Relaxed structures: P-4m2 InGaAs2(100) [zincblende (110)] on I-42d SiO2(100)

3 cells of InGaAs2(100) on 2 of SiO2(100), with [011] along [001]; the film is strained by +1.1% and −4.0% in the plane and +1.1% along its normal. The learned potential PET-MAD placed the film on the substrate, for up to three pairs of terminations. DFT then relaxed up to 6 Å on each side of the interface, with the rest of the substrate held and the rest of the film rigid, and the same atoms of each slab alone.

The strained slab of P-4m2 InGaAs2(100) [zincblende (110)] alone (36 As, 18 Ga and 18 In atoms), relaxed in r2SCAN+rVV10:
72
Lattice="0 7.2981 0 -9.7713 0 0 0 0 38.4" pbc="T T F"
As -0.147 0.352 7.468
As -3.404 2.784 7.468
As -6.661 5.217 7.468
In -7.44 0.287 8.098
In -0.926 2.72 8.098
In -4.183 5.153 8.098
Ga -3.968 1.888 9.691
As -6.403 1.973 9.75
Ga -7.225 4.321 9.691
As -9.66 4.406 9.75
As -3.146 6.839 9.75
Ga -0.711 6.754 9.691
As -0.005 0.515 11.828
As -3.262 2.948 11.828
As -6.519 5.38 11.828
In -7.195 0.615 11.85
In -0.681 3.048 11.85
In -3.938 5.48 11.85
Ga -3.977 1.861 13.923
As -6.398 1.966 13.923
Ga -7.234 4.293 13.923
As -9.655 4.398 13.923
Ga -0.72 6.726 13.923
As -3.141 6.831 13.923
As -9.764 0.537 16.01
In -7.196 0.626 16.009
As -3.25 2.969 16.01
In -0.682 3.059 16.009
As -6.507 5.402 16.01
In -3.939 5.491 16.009
Ga -3.977 1.861 18.096
As -6.398 1.966 18.096
Ga -7.234 4.293 18.096
As -9.655 4.398 18.096
Ga -0.72 6.726 18.096
As -3.141 6.831 18.096
As -9.764 0.537 20.183
In -7.196 0.626 20.183
As -3.25 2.969 20.183
In -0.682 3.059 20.183
As -6.507 5.402 20.183
In -3.939 5.491 20.183
Ga -3.977 1.861 22.27
As -6.398 1.966 22.27
Ga -7.234 4.293 22.27
As -9.655 4.398 22.27
Ga -0.72 6.726 22.27
As -3.141 6.831 22.27
As -9.764 0.537 24.356
In -7.196 0.626 24.356
As -3.25 2.969 24.356
In -0.682 3.059 24.356
As -6.507 5.402 24.356
In -3.939 5.491 24.356
Ga -3.98 1.837 26.408
Ga -7.237 4.27 26.408
Ga -0.723 6.702 26.408
As -6.413 1.929 26.48
As -9.67 4.361 26.48
As -3.156 6.794 26.48
As -9.76 0.55 28.465
As -3.246 2.983 28.465
As -6.503 5.415 28.465
In -7.184 0.654 28.676
In -0.67 3.087 28.676
In -3.927 5.519 28.676
Ga -4.197 1.527 30.154
Ga -7.454 3.959 30.154
Ga -0.94 6.392 30.154
As -6.474 1.854 30.94
As -9.731 4.287 30.94
As -3.217 6.72 30.94

The interface (36 As, 18 Ga, 18 In, 64 O and 32 Si atoms), relaxed in r2SCAN+rVV10:
168
Lattice="0 7.2981 0 -9.7713 0 0 0 0 57.6" pbc="T T F"
O -5.684 0.757 6.821
O -0.798 0.757 6.821
O -8.704 2.741 7.496
O -3.818 2.741 7.496
Si -5.054 1.635 7.88
Si -0.168 1.635 7.88
Si -7.601 3.279 8.459
Si -2.716 3.279 8.459
O -6.146 2.753 8.608
O -1.26 2.753 8.608
O -9.229 1.015 9.257
O -4.343 1.015 9.257
O -7.909 4.591 9.279
O -3.023 4.591 9.279
O -6.028 6.358 9.936
O -1.142 6.358 9.936
Si -9.73 0.046 10.443
Si -4.845 0.046 10.443
Si -7.282 5.525 10.488
Si -2.396 5.525 10.488
O -8.48 6.47 10.979
O -3.594 6.47 10.979
O -5.414 0.913 11.684
O -0.528 0.913 11.684
O -6.803 4.554 11.677
O -1.917 4.554 11.677
O -8.55 2.737 12.383
O -3.664 2.737 12.383
Si -4.886 1.825 12.91
Si 0 1.825 12.91
Si -7.329 3.649 12.91
Si -2.443 3.649 12.91
O -6.107 2.737 13.437
O -1.221 2.737 13.437
O -9.244 0.912 14.131
O -4.359 0.912 14.131
O -7.856 4.561 14.131
O -2.97 4.561 14.131
O -6.107 6.386 14.825
O -1.221 6.386 14.825
Si -4.886 0 15.353
Si 0 0 15.353
Si -7.329 5.474 15.353
Si -2.443 5.474 15.353
O -8.55 6.386 15.88
O -3.664 6.386 15.88
O -5.413 0.912 16.574
O -0.527 0.912 16.574
O -6.801 4.561 16.574
O -1.916 4.561 16.574
O -8.55 2.737 17.268
O -3.664 2.737 17.268
Si -4.886 1.825 17.795
Si 0 1.825 17.795
Si -7.329 3.649 17.795
Si -2.443 3.649 17.795
O -6.107 2.737 18.323
O -1.221 2.737 18.323
O -9.244 0.912 19.017
O -4.359 0.912 19.017
O -7.856 4.561 19.017
O -2.97 4.561 19.017
O -6.107 6.386 19.711
O -1.221 6.386 19.711
Si -4.886 0 20.238
Si 0 0 20.238
Si -7.329 5.474 20.238
Si -2.443 5.474 20.238
O -8.551 6.391 20.766
O -3.665 6.378 20.761
O -0.578 0.945 21.398
O -1.925 4.518 21.442
O -5.348 0.877 21.526
O -6.797 4.609 21.478
O -8.512 2.723 22.034
O -3.583 2.643 22.288
Si -9.698 1.79 22.602
Si -2.355 3.604 22.706
Si -7.35 3.657 22.65
Si -4.894 1.828 22.756
O -1.102 2.713 23.218
O -6.101 2.801 23.161
O -9.069 0.741 23.664
O -7.942 4.475 23.909
O -2.828 4.55 23.919
O -4.574 1.061 24.149
O -6.254 6.383 24.489
O -1.271 6.609 24.502
Si -9.698 0.071 25.012
Si -7.341 5.337 25.139
Si -2.408 5.604 25.059
Si -5.073 7.239 25.192
O -3.754 6.374 25.502
O -8.616 6.273 25.668
O -6.669 4.487 26.312
O -1.832 4.919 26.392
As -9.604 1.863 26.472
As -5.869 0.149 27.449
Ga -8.337 0.21 27.684
Ga -5.48 4.978 27.676
As -2.895 4.409 27.788
Ga -1.262 2.556 28.307
In -8.882 3.667 29.499
In -5.155 1.443 29.675
As -6.201 3.824 29.713
In -1.987 6.067 29.673
As -9.143 6.309 29.683
As -2.605 1.281 29.881
As -6.024 7.284 31.72
Ga -8.463 0.087 31.819
As -9.256 2.416 31.817
As -2.806 4.767 31.795
Ga -5.263 4.91 31.781
Ga -1.902 2.455 31.9
In -5.256 1.279 33.896
As -2.688 1.368 33.896
In -8.513 3.712 33.896
As -5.945 3.801 33.896
In -1.999 6.144 33.896
As -9.202 6.234 33.896
Ga -8.475 0.044 35.983
As -9.311 2.372 35.983
Ga -1.961 2.477 35.983
As -2.797 4.805 35.983
Ga -5.218 4.91 35.983
As -6.054 7.237 35.983
In -5.256 1.279 38.069
As -2.688 1.368 38.069
In -8.513 3.712 38.069
As -5.945 3.801 38.069
In -1.999 6.144 38.069
As -9.202 6.234 38.069
Ga -8.475 0.044 40.156
As -9.311 2.372 40.156
Ga -1.961 2.477 40.156
As -2.797 4.805 40.156
Ga -5.218 4.91 40.156
As -6.054 7.237 40.156
In -5.256 1.279 42.243
As -2.688 1.368 42.243
In -8.513 3.712 42.243
As -5.945 3.801 42.243
In -1.999 6.144 42.243
As -9.202 6.234 42.243
Ga -8.475 0.044 44.329
As -9.311 2.372 44.329
Ga -1.961 2.477 44.329
As -2.797 4.805 44.329
Ga -5.218 4.91 44.329
As -6.054 7.237 44.329
In -5.259 1.294 46.396
As -2.68 1.391 46.424
In -8.516 3.727 46.396
As -5.937 3.824 46.424
In -2.002 6.159 46.396
As -9.194 6.257 46.424
As -9.304 2.371 48.503
As -2.79 4.804 48.503
As -6.047 7.237 48.503
Ga -8.475 0.027 48.562
Ga -1.96 2.46 48.562
Ga -5.218 4.892 48.562
In -5.005 1.627 50.146
In -8.263 4.06 50.146
In -1.748 6.493 50.146
As -2.53 1.559 50.792
As -5.787 3.991 50.792
As -9.044 6.424 50.792

The strained slab of P-4m2 InGaAs2(100) [zincblende (110)] alone (36 As, 18 Ga and 18 In atoms), relaxed in r2SCAN+rVV10:
72
Lattice="0 7.2981 0 -9.7713 0 0 0 0 38.4" pbc="T T F"
As -5.983 0.005 7.465
As -9.241 2.438 7.465
As -2.726 4.871 7.465
Ga -8.255 0.336 8.263
Ga -1.741 2.769 8.263
Ga -4.998 5.202 8.263
In -5.273 1.206 9.725
In -8.53 3.639 9.725
In -2.016 6.072 9.725
As -2.699 1.303 9.944
As -5.956 3.736 9.944
As -9.213 6.168 9.944
As -9.302 2.364 11.914
As -2.788 4.797 11.914
As -6.045 7.23 11.914
Ga -8.479 0.023 11.999
Ga -1.965 2.456 11.999
Ga -5.222 4.889 11.999
In -5.261 1.237 14.045
As -2.693 1.326 14.045
In -8.519 3.669 14.045
As -5.95 3.759 14.045
In -2.004 6.102 14.045
As -9.207 6.191 14.045
Ga -8.48 0.002 16.132
As -9.316 2.33 16.132
Ga -1.966 2.434 16.132
As -2.802 4.762 16.132
Ga -5.223 4.867 16.132
As -6.059 7.195 16.132
In -5.261 1.237 18.218
As -2.693 1.326 18.218
In -8.519 3.669 18.218
As -5.95 3.759 18.218
In -2.004 6.102 18.218
As -9.207 6.191 18.218
Ga -8.48 0.002 20.305
As -9.316 2.33 20.305
Ga -1.966 2.434 20.305
As -2.802 4.762 20.305
Ga -5.223 4.867 20.305
As -6.059 7.195 20.305
In -5.261 1.237 22.392
As -2.693 1.326 22.392
In -8.519 3.669 22.392
As -5.95 3.759 22.392
In -2.004 6.102 22.392
As -9.207 6.191 22.392
Ga -8.48 0.002 24.479
As -9.316 2.33 24.479
Ga -1.966 2.434 24.479
As -2.802 4.762 24.479
Ga -5.223 4.867 24.479
As -6.059 7.195 24.479
In -5.264 1.252 26.545
In -8.521 3.684 26.545
In -2.007 6.117 26.545
As -2.685 1.349 26.573
As -5.942 3.782 26.573
As -9.199 6.214 26.573
As -9.309 2.329 28.652
Ga -1.966 2.417 28.712
Ga -5.223 4.85 28.712
As -2.795 4.762 28.652
As -6.052 7.194 28.652
Ga -8.48 7.283 28.712
In -5.011 1.585 30.295
In -8.268 4.018 30.295
In -1.754 6.45 30.295
As -2.535 1.516 30.941
As -5.792 3.949 30.941
As -9.05 6.382 30.941
